Relaxed structures from a DFT study of these cases:
- tetraisopropoxohafnium adsorbed on a full inhibitor layer of butanethiol (bound by BuSH → C4H9* + S* + ½ H2; 2.7 per nm²) on bare W(110)
- the reaction [S]* + Hf(OiPr)4 → OiPr* + [S]Hf(OiPr)3* (Hf(OiPr)4 = tetraisopropoxohafnium) at a full inhibitor layer of butanethiol (bound by BuSH → C4H9* + S* + ½ H2; 2.7 per nm²) on bare W(110)
- the reaction Hf(OiPr)4 → Hf(OiPr)3* + OiPr* (Hf(OiPr)4 = tetraisopropoxohafnium) at a full inhibitor layer of butanethiol (bound by BuSH → C4H9* + S* + ½ H2; 2.7 per nm²) on bare W(110)
- the reaction Hf(OiPr)4 → C12H27HfO4* + H* (by C-H scission; Hf(OiPr)4 = tetraisopropoxohafnium) at a full inhibitor layer of butanethiol (bound by BuSH → C4H9* + S* + ½ H2; 2.7 per nm²) on bare W(110)
- tetraisopropoxohafnium adsorbed on a full inhibitor layer of butanethiol (bound by BuSH → C4H9* + S* + ½ H2; 2.7 per nm²), less one molecule per cell, on bare W(110)
- the reaction Hf(OiPr)4 → Hf(OiPr)3* + OiPr* (Hf(OiPr)4 = tetraisopropoxohafnium) at a full inhibitor layer of butanethiol (bound by BuSH → C4H9* + S* + ½ H2; 2.7 per nm²), less one molecule per cell, on bare W(110)
- the reaction Hf(OiPr)4 → C12H27HfO4* + H* (by C-H scission; Hf(OiPr)4 = tetraisopropoxohafnium) at a full inhibitor layer of butanethiol (bound by BuSH → C4H9* + S* + ½ H2; 2.7 per nm²), less one molecule per cell, on bare W(110)
- the reaction [S]* + Hf(OiPr)4 → OiPr* + [S]Hf(OiPr)3 (Hf(OiPr)4 = tetraisopropoxohafnium) at a full inhibitor layer of butanethiol (bound by BuSH → C4H9* + S* + ½ H2; 2.7 per nm²), less one molecule per cell, on bare W(110)

They can include metastable forms and reference structures, such as a clean host or a free molecule. Learned potentials proposed many of the starting structures, and made any amorphous part.

A slab (C28H64HfO4S4W84), relaxed in r2SCAN+rVV10 with the first 42 atoms held:
185
Lattice="12.9382 0 0 -5.9863 11.47 0 0 0 30" pbc="T T F"
W 3.862 0.273 6
W 11.586 0.819 6
W 6.373 1.365 6
W 1.159 1.912 6
W 8.883 2.458 6
W 3.669 3.004 6
W -1.545 3.55 6
W 6.179 4.096 6
W 0.965 4.643 6
W 8.69 5.189 6
W 3.476 5.735 6
W -1.738 6.281 6
W 5.986 6.827 6
W 0.772 7.374 6
W 8.497 7.92 6
W 3.283 8.466 6
W -1.931 9.012 6
W 5.793 9.558 6
W 0.579 10.104 6
W -4.635 10.651 6
W 3.09 11.197 6
W 0 0 8.235
W 7.724 0.546 8.235
W 2.51 1.092 8.235
W 10.235 1.639 8.235
W 5.021 2.185 8.235
W -0.193 2.731 8.235
W 7.531 3.277 8.235
W 2.317 3.823 8.235
W 10.042 4.37 8.235
W 4.828 4.916 8.235
W -0.386 5.462 8.235
W 7.338 6.008 8.235
W 2.124 6.554 8.235
W -3.09 7.101 8.235
W 4.635 7.647 8.235
W -0.579 8.193 8.235
W 7.145 8.739 8.235
W 1.931 9.285 8.235
W -3.283 9.832 8.235
W 4.441 10.378 8.235
W -0.772 10.924 8.235
W 3.882 0.261 10.447
W -1.535 3.55 10.411
W 3.265 8.476 10.444
W 0.579 10.108 10.445
W 11.593 0.821 10.477
W 6.371 1.368 10.473
W 1.173 1.912 10.475
W 8.886 2.454 10.47
W 3.687 3.031 10.504
W 6.19 4.109 10.507
W 0.981 4.634 10.469
W 8.695 5.188 10.459
W 3.469 5.723 10.52
W -1.742 6.283 10.48
W 5.959 6.817 10.472
W 0.771 7.364 10.489
W 8.481 7.925 10.474
W -1.945 9.012 10.487
W 5.797 9.572 10.465
W -4.635 10.658 10.494
W 3.093 11.199 10.473
W 7.795 0.495 12.616
W 2.583 1.104 12.582
W -0.26 2.8 12.602
W 10.032 4.323 12.608
W 4.671 7.706 12.614
W -0.605 8.262 12.648
W 7.159 8.747 12.611
W 1.923 9.212 12.641
W 4.471 10.382 12.637
W -0.77 10.928 12.638
W 0.041 0.027 12.731
W 10.255 1.64 12.683
W 5.075 2.134 12.719
W 7.539 3.251 12.671
W 2.292 3.823 12.736
W -0.42 5.462 12.655
W 7.377 6.05 12.681
W 2.079 6.627 12.686
W -3.113 7.115 12.684
W -3.321 9.84 12.745
W 4.71 4.878 12.863
H 5.851 3.476 13.819
S 1.121 1.857 14.331
C 9.463 0.329 14.36
S 8.502 4.673 14.405
S 5.755 6.514 14.426
S -1.44 6.813 14.395
C -5.07 9.912 14.423
H 8.382 0.166 14.647
C 5.021 0.858 14.639
H 10.606 2.252 14.605
H 2.197 4.466 14.625
C 2.317 7.983 14.642
H 2.255 9.126 14.649
H -0.87 11.174 14.604
C 3.316 4.705 14.698
H -2.801 10.007 14.687
H 3.961 10.817 14.668
H 7.232 10.809 14.695
H 7.245 9.079 14.825
H 3.228 5.751 15.016
H 3.354 7.863 14.985
H 4.021 0.919 15.091
C 10.043 1.448 15.214
H 7.009 1.513 15.226
C -3.799 9.992 15.264
H 9.231 2.037 15.65
H 11.836 0.433 15.749
C 6.061 1.242 15.708
H 3.97 2.902 15.681
H 1.12 6.492 15.694
H -3.615 7.904 15.737
H 0.425 8.085 15.659
C 1.375 7.556 15.772
H -3.76 10.967 15.763
C 3.728 3.93 15.971
H 5.741 2.158 16.216
H 0.662 10.706 16.208
C 11.045 0.992 16.259
C -3.652 8.858 16.272
H -0.892 2.91 16.384
H -1.516 9.101 16.51
H 1.705 3.404 16.584
O 4.846 4.517 16.558
C 6.303 0.138 16.734
H 10.546 0.283 16.927
H -2.631 5.945 16.894
H -4.549 8.821 16.895
C 2.59 3.902 16.987
C 11.637 2.146 17.051
H 8.934 3.891 17.085
C -2.415 9.05 17.13
C 1.947 7.83 17.156
H 2.228 8.888 17.228
H 6.797 10.236 17.234
H -0.636 11.336 17.2
H 2.321 4.924 17.267
H 2.882 7.268 17.28
H 8.265 0.821 17.373
O 5.588 7.841 17.417
H 4.444 9.517 17.376
O 7.77 5.515 17.46
Hf 5.879 5.906 17.464
H -0.496 1.805 17.705
H 10.874 2.619 17.671
H -2.48 9.978 17.705
C 7.305 0.531 17.81
C 8.838 4.683 17.845
H -2.289 8.227 17.831
H 2.909 3.371 17.888
C -2.817 5.493 17.87
C 5.182 9.036 18.038
H -1.959 4.871 18.132
H 0.642 6.437 18.191
H 0.064 8.099 18.186
C 6.368 9.975 18.202
C 0.961 7.481 18.262
H 6.94 1.385 18.386
H 1.504 11.181 18.507
H -2.907 6.287 18.616
H 6.063 10.898 18.7
H 7.139 9.494 18.81
H 7.606 3.493 19.16
C 8.548 4.043 19.192
O 5.339 5.514 19.266
H 1.389 7.633 19.255
H 3.696 8.066 19.276
C 4.525 8.764 19.383
H 9.344 3.349 19.476
H 2.723 5.388 19.579
H 4.55 3.696 19.764
H 4.147 9.692 19.82
H 8.467 4.815 19.961
H 5.249 8.32 20.07
C 4.673 4.699 20.203
C 3.298 5.277 20.499
H 3.399 6.259 20.965
H 6.487 4.151 21.247
H 2.742 4.626 21.178
C 5.512 4.586 21.465
H 5.665 5.579 21.895
H 5.011 3.96 22.206

A slab (C28H64HfO4S4W84), relaxed in r2SCAN+rVV10 with the first 42 atoms held:
185
Lattice="12.9382 0 0 -5.9863 11.47 0 0 0 30" pbc="T T F"
W 3.862 0.273 6
W 11.586 0.819 6
W 6.373 1.365 6
W 1.159 1.912 6
W 8.883 2.458 6
W 3.669 3.004 6
W -1.545 3.55 6
W 6.179 4.096 6
W 0.965 4.643 6
W 8.69 5.189 6
W 3.476 5.735 6
W -1.738 6.281 6
W 5.986 6.827 6
W 0.772 7.374 6
W 8.497 7.92 6
W 3.283 8.466 6
W -1.931 9.012 6
W 5.793 9.558 6
W 0.579 10.104 6
W -4.635 10.651 6
W 3.09 11.197 6
W 0 0 8.235
W 7.724 0.546 8.235
W 2.51 1.092 8.235
W 10.235 1.639 8.235
W 5.021 2.185 8.235
W -0.193 2.731 8.235
W 7.531 3.277 8.235
W 2.317 3.823 8.235
W 10.042 4.37 8.235
W 4.828 4.916 8.235
W -0.386 5.462 8.235
W 7.338 6.008 8.235
W 2.124 6.554 8.235
W -3.09 7.101 8.235
W 4.635 7.647 8.235
W -0.579 8.193 8.235
W 7.145 8.739 8.235
W 1.931 9.285 8.235
W -3.283 9.832 8.235
W 4.441 10.378 8.235
W -0.772 10.924 8.235
W 3.878 0.261 10.449
W -1.536 3.552 10.408
W 0.576 10.109 10.445
W 11.589 0.821 10.48
W 6.372 1.365 10.467
W 1.168 1.904 10.47
W 8.886 2.452 10.469
W 3.684 3.025 10.495
W 6.189 4.11 10.5
W 0.984 4.65 10.483
W 8.7 5.187 10.458
W 3.467 5.725 10.525
W -1.737 6.286 10.484
W 5.963 6.821 10.463
W 0.773 7.369 10.489
W 8.485 7.928 10.472
W 3.255 8.466 10.451
W -1.942 9.014 10.49
W 5.798 9.575 10.467
W -4.635 10.659 10.498
W 3.091 11.196 10.471
W 7.783 0.496 12.62
W 2.583 1.113 12.599
W -0.26 2.802 12.596
W 10.032 4.32 12.616
W 4.675 7.715 12.599
W 7.163 8.741 12.616
W 1.928 9.195 12.636
W 4.467 10.381 12.636
W -0.776 10.937 12.637
W 0.043 0.025 12.74
W 10.248 1.638 12.682
W 5.061 2.155 12.696
W 7.541 3.241 12.667
W 2.288 3.819 12.711
W -0.412 5.463 12.661
W 7.401 6.044 12.668
W -3.1 7.117 12.68
W -0.598 8.26 12.657
W -3.32 9.834 12.749
W 4.758 4.917 12.801
W 2.118 6.587 12.8
H 5.837 3.521 13.78
S 1.055 1.805 14.333
C 9.435 0.34 14.36
S 8.484 4.643 14.414
S 5.805 6.595 14.403
S -1.449 6.811 14.408
C -5.059 9.925 14.422
C 2.991 4.868 14.513
H 8.345 0.172 14.636
C 4.877 0.932 14.611
H 4.121 5.05 14.646
H 2.398 9.267 14.594
H -0.93 11.258 14.604
H 10.601 2.227 14.656
C 2.242 8.14 14.695
H -2.792 9.948 14.704
H 3.937 10.832 14.669
H 7.236 10.813 14.705
H 2.618 5.907 14.752
H 7.259 9.086 14.812
H 3.852 0.942 15.015
H 3.24 7.879 15.07
C 9.99 1.452 15.241
H 6.811 1.633 15.308
C -3.792 9.998 15.272
H 9.163 2.056 15.627
H 0.375 8.648 15.624
C 5.823 1.409 15.729
H 3 3.066 15.699
H 0.644 4.281 15.718
H -3.727 10.985 15.743
H -3.789 7.924 15.798
C 1.232 8 15.831
H 11.748 0.438 15.917
C 2.808 4.131 15.874
H 0.823 6.988 15.868
H 5.454 2.362 16.127
C -3.717 8.887 16.313
C 10.909 0.987 16.359
H 0.279 10.896 16.425
C 1.429 4.341 16.474
H -1.566 8.914 16.509
H -1.016 2.884 16.567
H 6.194 8.278 16.662
O 3.78 4.592 16.779
H 7.869 6.126 16.845
C 5.975 0.392 16.858
H 1.395 5.329 16.938
H 4.632 9.078 16.854
H 10.36 0.271 16.983
H -4.596 8.968 16.958
C -2.452 8.953 17.146
H 2.261 9.367 17.135
C 11.412 2.151 17.195
H 1.235 3.596 17.247
C 1.848 8.349 17.182
H 5.001 0.231 17.334
H 8.274 3.704 17.333
C 5.613 8.934 17.313
H 7.992 0.922 17.447
H 2.704 7.688 17.364
H 6.112 9.904 17.377
H 9.476 5.832 17.52
H 10.58 2.658 17.691
C 8.405 5.802 17.739
H -2.409 9.878 17.727
H -2.394 8.115 17.842
C 7 0.82 17.899
H -0.825 1.821 17.965
C 7.97 4.4 18.129
O 6.564 4.344 18.223
H 6.737 1.79 18.326
Hf 4.803 5.104 18.334
C 0.863 8.248 18.339
H 0.073 8.996 18.251
H 0.385 7.265 18.359
H 3.023 2.23 18.506
H 8.192 6.503 18.553
O 4.948 7.007 18.573
H 7.079 0.092 18.711
C 5.474 8.308 18.69
H 6.477 8.224 19.137
H 3.609 9.27 19.178
H 4.54 1.833 19.337
H 1.36 8.395 19.3
C 8.582 3.962 19.449
H 9.672 4.014 19.408
C 3.475 2.026 19.483
C 4.602 9.142 19.613
H 8.291 2.94 19.696
H 1.317 3.746 19.676
H 5.042 10.13 19.766
H 3.017 1.123 19.893
O 3.909 4.359 19.876
H 8.238 4.621 20.25
C 3.272 3.219 20.408
C 1.8 3.525 20.631
H 4.495 8.655 20.584
H 1.291 2.675 21.091
H 1.688 4.393 21.281
H 3.741 2.998 21.377

A slab (C16H36S4W84), relaxed in r2SCAN+rVV10 with the first 42 atoms held:
140
Lattice="12.9382 0 0 -5.9863 11.47 0 0 0 25" pbc="T T F"
W 3.862 0.273 6
W 11.586 0.819 6
W 6.373 1.365 6
W 1.159 1.912 6
W 8.883 2.458 6
W 3.669 3.004 6
W -1.545 3.55 6
W 6.179 4.096 6
W 0.965 4.643 6
W 8.69 5.189 6
W 3.476 5.735 6
W -1.738 6.281 6
W 5.986 6.827 6
W 0.772 7.374 6
W 8.497 7.92 6
W 3.283 8.466 6
W -1.931 9.012 6
W 5.793 9.558 6
W 0.579 10.104 6
W -4.635 10.651 6
W 3.09 11.197 6
W 0 0 8.235
W 7.724 0.546 8.235
W 2.51 1.092 8.235
W 10.235 1.639 8.235
W 5.021 2.185 8.235
W -0.193 2.731 8.235
W 7.531 3.277 8.235
W 2.317 3.823 8.235
W 10.042 4.37 8.235
W 4.828 4.916 8.235
W -0.386 5.462 8.235
W 7.338 6.008 8.235
W 2.124 6.554 8.235
W -3.09 7.101 8.235
W 4.635 7.647 8.235
W -0.579 8.193 8.235
W 7.145 8.739 8.235
W 1.931 9.285 8.235
W -3.283 9.832 8.235
W 4.441 10.378 8.235
W -0.772 10.924 8.235
W -1.536 3.537 10.412
W 0.575 10.114 10.445
W 3.871 0.267 10.471
W 11.588 0.82 10.472
W 6.368 1.364 10.469
W 1.162 1.906 10.477
W 8.883 2.451 10.478
W 3.67 2.985 10.495
W 6.185 4.108 10.494
W 0.977 4.636 10.464
W 8.704 5.195 10.463
W 3.473 5.751 10.496
W -1.742 6.284 10.493
W 5.967 6.834 10.464
W 0.77 7.369 10.481
W 8.483 7.916 10.483
W 3.267 8.472 10.46
W -1.945 9.004 10.492
W 5.784 9.557 10.475
W -4.627 10.658 10.497
W 3.089 11.202 10.472
W 7.787 0.516 12.646
W -0.197 2.74 12.622
W 7.55 3.241 12.635
W 10.057 4.313 12.593
W 4.78 4.88 12.65
W -0.432 5.45 12.64
W 7.137 8.752 12.639
W 1.914 9.244 12.604
W 4.458 10.408 12.634
W -0.78 10.925 12.62
W 2.581 1.084 12.694
W 10.276 1.626 12.697
W 5.083 2.204 12.725
W 2.343 3.871 12.651
W 7.328 6.059 12.688
W 2.093 6.56 12.71
W -3.119 7.097 12.72
W 4.623 7.703 12.726
W -0.591 8.263 12.653
W -3.34 9.789 12.735
W -5.947 11.447 12.672
C 9.478 0.356 14.391
C 4.379 0.891 14.399
S 1.391 2.453 14.406
S 8.529 4.703 14.381
S 5.649 6.257 14.432
S -1.386 6.834 14.42
C 2.719 7.924 14.433
C -5.089 9.956 14.434
H 10.576 2.31 14.58
H 5.522 2.819 14.613
H 1.62 5.952 14.574
H 2.238 8.934 14.642
H 8.381 0.218 14.651
H 3.311 0.736 14.689
H -2.828 9.841 14.716
H 3.958 10.847 14.713
H -5.667 10.893 14.704
H -1.121 11.38 14.692
H 3.748 8.058 14.83
H 7.178 9.146 14.818
C 10.041 1.502 15.217
C 4.942 2.024 15.239
C 1.975 6.857 15.217
C -3.819 9.946 15.287
H 1.014 7.263 15.545
H 9.217 2.087 15.637
H 4.121 2.611 15.661
H 11.896 0.613 15.796
H 6.75 1.047 15.814
H -3.866 7.865 15.819
H -3.71 10.917 15.779
H 3.581 5.652 15.984
C 11.069 1.145 16.278
C 5.938 1.595 16.307
H -0.916 3.086 16.272
C -3.782 8.83 16.328
H 6.999 3.478 16.44
C 2.715 6.194 16.371
H 1.44 4.448 16.49
H -1.628 8.814 16.539
H 10.611 0.448 16.991
H 5.435 0.882 16.971
C 11.586 2.387 16.99
H 3.1 6.98 17.031
H 8.27 8.933 16.965
C 6.485 2.773 17.097
C 1.801 5.249 17.14
C -2.517 8.888 17.17
H 10.776 2.906 17.51
H 0.928 5.778 17.533
H 5.679 3.315 17.599
H -0.583 2.137 17.723
H -2.46 9.826 17.729
H 7.193 2.443 17.86
H -2.483 8.066 17.887
H 2.325 4.788 17.98

A slab (C28H64HfO4S4W84), relaxed in r2SCAN+rVV10 with the first 42 atoms held:
185
Lattice="12.9382 0 0 -5.9863 11.47 0 0 0 30" pbc="T T F"
W 3.862 0.273 6
W 11.586 0.819 6
W 6.373 1.365 6
W 1.159 1.912 6
W 8.883 2.458 6
W 3.669 3.004 6
W -1.545 3.55 6
W 6.179 4.096 6
W 0.965 4.643 6
W 8.69 5.189 6
W 3.476 5.735 6
W -1.738 6.281 6
W 5.986 6.827 6
W 0.772 7.374 6
W 8.497 7.92 6
W 3.283 8.466 6
W -1.931 9.012 6
W 5.793 9.558 6
W 0.579 10.104 6
W -4.635 10.651 6
W 3.09 11.197 6
W 0 0 8.235
W 7.724 0.546 8.235
W 2.51 1.092 8.235
W 10.235 1.639 8.235
W 5.021 2.185 8.235
W -0.193 2.731 8.235
W 7.531 3.277 8.235
W 2.317 3.823 8.235
W 10.042 4.37 8.235
W 4.828 4.916 8.235
W -0.386 5.462 8.235
W 7.338 6.008 8.235
W 2.124 6.554 8.235
W -3.09 7.101 8.235
W 4.635 7.647 8.235
W -0.579 8.193 8.235
W 7.145 8.739 8.235
W 1.931 9.285 8.235
W -3.283 9.832 8.235
W 4.441 10.378 8.235
W -0.772 10.924 8.235
W -1.544 3.552 10.44
W 0.989 4.644 10.449
W 3.261 8.46 10.448
W 3.872 0.265 10.46
W 11.579 0.822 10.465
W 6.371 1.363 10.463
W 1.166 1.914 10.476
W 8.896 2.464 10.485
W 3.699 3.032 10.492
W 6.188 4.109 10.498
W 8.703 5.183 10.492
W 3.484 5.732 10.479
W -1.746 6.272 10.469
W 5.97 6.81 10.502
W 0.764 7.371 10.478
W 8.466 7.93 10.476
W -1.938 9.01 10.483
W 5.795 9.557 10.467
W 0.569 10.1 10.454
W -4.638 10.653 10.476
W 3.085 11.191 10.467
W 7.799 0.492 12.622
W 2.528 1.126 12.581
W -0.233 2.738 12.614
W 7.498 3.187 12.629
W 2.326 3.91 12.644
W -0.339 5.456 12.607
W -3.142 7.187 12.641
W 4.641 7.643 12.608
W 1.908 9.206 12.631
W 4.435 10.365 12.619
W -0.768 10.916 12.624
W 10.275 1.643 12.691
W 5.093 2.14 12.696
W 10.047 4.41 12.727
W 7.375 5.995 12.731
W 2.081 6.591 12.72
W -0.638 8.213 12.654
W 7.172 8.75 12.707
W 6.943 11.428 12.655
W -3.342 9.833 12.755
W 4.757 4.817 12.96
S 1.407 2.401 14.346
S -1.72 6.312 14.34
C 9.495 0.302 14.355
S 8.308 4.429 14.493
S 6.182 7.316 14.465
C -5.002 10.207 14.487
H 8.421 0.118 14.643
C 5.043 0.881 14.595
H 10.65 2.21 14.634
C 2.152 7.95 14.635
H 2.243 9.095 14.596
H -2.716 10.093 14.594
H 4 10.788 14.65
H -0.828 11.205 14.615
H -5.61 11.156 14.651
O 4.733 4.678 14.902
H 3.153 7.74 15.022
H 4.06 0.972 15.066
H 7.38 9.461 15.068
H 2.477 0.066 15.239
H 7.085 1.254 15.164
C 10.072 1.408 15.228
C -3.658 10.46 15.16
H 2.731 4.816 15.313
H 0.137 8.063 15.425
C 6.092 1.343 15.611
H 9.258 1.991 15.67
H 11.814 0.312 15.781
H 5.985 2.415 15.807
C 1.133 7.739 15.757
C 3.674 4.687 15.867
H 3.521 2.534 15.981
H 1.034 6.673 15.994
C 11.05 0.917 16.28
H 4.01 6.78 16.31
H -0.706 2.723 16.419
Hf 7.326 5.972 16.52
C -3.479 9.85 16.55
C 3.628 3.386 16.645
H -3.956 8.867 16.59
H 4.709 8.915 16.689
H 1.65 9.586 16.692
H -2.411 9.692 16.739
H -0.144 10.974 16.708
H -1.611 4.933 16.84
C 3.858 5.838 16.829
H 10.506 0.242 16.946
C 6.062 0.557 16.923
O 9.139 6.363 16.898
H -2.046 7.36 16.998
C 1.524 8.541 16.997
H 8.167 0.098 17.126
C 11.691 2.037 17.076
H 4.538 3.271 17.236
H 2.766 3.4 17.319
H 2.507 8.214 17.347
H 6.001 9.915 17.359
H -5.104 10.992 17.43
H 4.717 5.653 17.472
H 2.976 5.93 17.47
H 2.463 0.289 17.563
H 5.24 0.915 17.555
H 10.934 2.61 17.613
O 6.862 4.444 17.598
C -2.622 6.662 17.618
C 5.172 9.255 17.619
C -4.043 10.797 17.601
C 7.394 0.657 17.659
H 7.73 1.693 17.706
O 6.581 7.33 17.664
H -0.537 1.647 17.809
C -1.812 5.396 17.806
H -0.462 8.814 17.826
C 0.524 8.463 18.139
H 4.433 9.827 18.186
H -0.859 5.612 18.293
H -2.364 4.69 18.428
C 5.694 8.09 18.439
H 0.41 7.435 18.492
H -3.93 10.398 18.61
H 7.342 0.265 18.677
H 6.285 2.849 18.708
H 4.847 7.448 18.728
H 8.78 3.179 18.845
H -3.622 8.183 18.781
C 6.722 3.843 18.87
C -2.969 7.327 18.939
H 0.839 9.074 18.988
H 4.774 4.67 19.354
H -2.062 7.661 19.448
H 7.194 9.262 19.449
C 8.086 3.68 19.52
H 9.448 6.623 19.593
C 6.385 8.576 19.705
C 5.783 4.637 19.765
H 8.498 4.661 19.768
H 6.149 5.659 19.877
H 6.809 7.741 20.265
H 5.676 9.101 20.348
H 8.01 3.094 20.439
H 5.732 4.176 20.753

A slab (C19H43OS3W84), relaxed in r2SCAN+rVV10 with the first 42 atoms held:
150
Lattice="12.9382 0 0 -5.9863 11.47 0 0 0 30" pbc="T T F"
W 3.862 0.273 6
W 11.586 0.819 6
W 6.373 1.365 6
W 1.159 1.912 6
W 8.883 2.458 6
W 3.669 3.004 6
W -1.545 3.55 6
W 6.179 4.096 6
W 0.965 4.643 6
W 8.69 5.189 6
W 3.476 5.735 6
W -1.738 6.281 6
W 5.986 6.827 6
W 0.772 7.374 6
W 8.497 7.92 6
W 3.283 8.466 6
W -1.931 9.012 6
W 5.793 9.558 6
W 0.579 10.104 6
W -4.635 10.651 6
W 3.09 11.197 6
W 0 0 8.235
W 7.724 0.546 8.235
W 2.51 1.092 8.235
W 10.235 1.639 8.235
W 5.021 2.185 8.235
W -0.193 2.731 8.235
W 7.531 3.277 8.235
W 2.317 3.823 8.235
W 10.042 4.37 8.235
W 4.828 4.916 8.235
W -0.386 5.462 8.235
W 7.338 6.008 8.235
W 2.124 6.554 8.235
W -3.09 7.101 8.235
W 4.635 7.647 8.235
W -0.579 8.193 8.235
W 7.145 8.739 8.235
W 1.931 9.285 8.235
W -3.283 9.832 8.235
W 4.441 10.378 8.235
W -0.772 10.924 8.235
W 3.869 0.265 10.464
W 11.582 0.822 10.468
W 6.371 1.36 10.466
W 1.168 1.914 10.484
W 8.883 2.446 10.468
W 3.701 3.03 10.505
W -1.551 3.55 10.455
W 6.193 4.096 10.475
W 0.981 4.648 10.458
W 8.7 5.19 10.452
W 3.486 5.732 10.489
W -1.748 6.28 10.479
W 5.969 6.801 10.507
W 0.764 7.369 10.481
W 8.48 7.932 10.48
W 3.266 8.461 10.451
W -1.939 9.01 10.485
W 5.793 9.555 10.47
W 0.574 10.103 10.453
W -4.631 10.656 10.477
W 3.088 11.192 10.471
W 7.785 0.501 12.63
W 2.541 1.113 12.616
W -0.211 2.71 12.625
W 7.532 3.269 12.596
W 2.317 3.909 12.647
W 10.005 4.344 12.63
W -0.354 5.466 12.637
W 4.616 7.668 12.635
W -0.619 8.248 12.63
W 1.917 9.229 12.628
W 4.428 10.377 12.628
W -0.776 10.929 12.631
W 10.266 1.653 12.711
W 5.097 2.147 12.68
W 7.363 5.944 12.654
W 2.064 6.585 12.714
W -3.127 7.112 12.671
W 7.145 8.737 12.661
W 6.955 11.436 12.653
W -3.338 9.81 12.766
W 4.776 4.822 13.015
C 9.469 0.339 14.386
S 1.43 2.422 14.373
S -1.979 5.836 14.374
S 6.235 7.209 14.368
C -4.998 10.115 14.425
C 4.896 0.892 14.581
H 10.589 2.272 14.637
C 2.094 7.929 14.629
H 2.186 9.071 14.624
H -2.717 10.054 14.616
H -0.917 11.228 14.63
H 8.385 0.172 14.658
H 3.963 10.828 14.688
H -5.539 11.085 14.653
O 4.642 4.699 14.897
H 7.279 9.345 14.863
H 3.878 0.952 14.993
H 3.062 7.696 15.09
C 10.038 1.458 15.249
H 0.014 8.011 15.249
C -3.703 10.097 15.229
H 6.891 1.265 15.312
C 5.862 1.426 15.649
H 2.804 5.225 15.6
C 0.985 7.668 15.65
H 9.218 2.034 15.687
H 5.757 2.511 15.743
H -3.876 8.012 15.691
H -3.567 11.059 15.734
H 11.849 0.473 15.809
H 0.863 6.592 15.819
C 3.776 4.909 16.009
H 3.348 2.793 16.143
C -3.617 8.937 16.216
C 11.047 1.031 16.304
H -0.827 2.914 16.367
H 4.435 6.95 16.412
H -2.577 8.825 16.536
C 3.593 3.625 16.799
H 1.361 9.458 16.775
C 4.353 5.987 16.912
H -0.278 11.133 16.865
H 10.554 0.335 16.993
C 5.668 0.751 17.005
C 1.255 8.383 16.973
C 11.62 2.223 17.057
H 7.367 9.221 17.125
H 5.353 5.692 17.241
H 4.664 0.972 17.386
H 4.5 3.387 17.359
H 2.225 8.05 17.359
C -4.522 9.142 17.423
H 2.773 3.751 17.509
H 10.831 2.772 17.577
H 7.724 0.924 17.664
H -0.792 8.53 17.672
H -0.581 1.908 17.797
H 3.717 6.1 17.793
C 6.721 1.178 18.019
C 0.173 8.151 18.017
H -4.257 10.053 17.966
H 8.498 8.302 18.114
H 6.695 2.259 18.18
H 0.05 7.085 18.224
H 6.576 0.691 18.985
H 0.408 8.652 18.958

A molecule (C9H21HfO3S, net moment 1 μB), relaxed in r2SCAN+rVV10:
35
C9H21HfO3S
S -0.254 0.421 -3.879
Hf 0.028 0.213 -1.445
C -1.939 1.959 1.503
C -1.435 2.617 0.231
C -0.313 3.605 0.495
O -0.992 1.624 -0.667
H -2.729 1.242 1.276
H -2.333 2.705 2.195
H -1.121 1.428 1.997
H -2.268 3.139 -0.257
H 0.042 4.039 -0.441
H 0.524 3.098 0.981
H -0.653 4.412 1.146
C 3.203 0.992 0.852
C 3.103 0.093 -0.369
C 3.196 -1.38 -0.01
O 1.889 0.346 -1.039
H 4.16 0.857 1.357
H 2.403 0.751 1.557
H 3.107 2.039 0.562
H 3.913 0.347 -1.066
H 2.384 -1.65 0.67
H 3.113 -1.998 -0.905
H 4.146 -1.602 0.478
C -1.908 -3.314 -1.584
C -1.343 -2.586 -0.378
C -2.426 -2.137 0.588
O -0.605 -1.466 -0.811
H -1.107 -3.604 -2.265
H -2.596 -2.661 -2.125
H -2.447 -4.211 -1.276
H -0.646 -3.252 0.15
H -1.989 -1.602 1.432
H -2.984 -2.993 0.97
H -3.123 -1.468 0.078
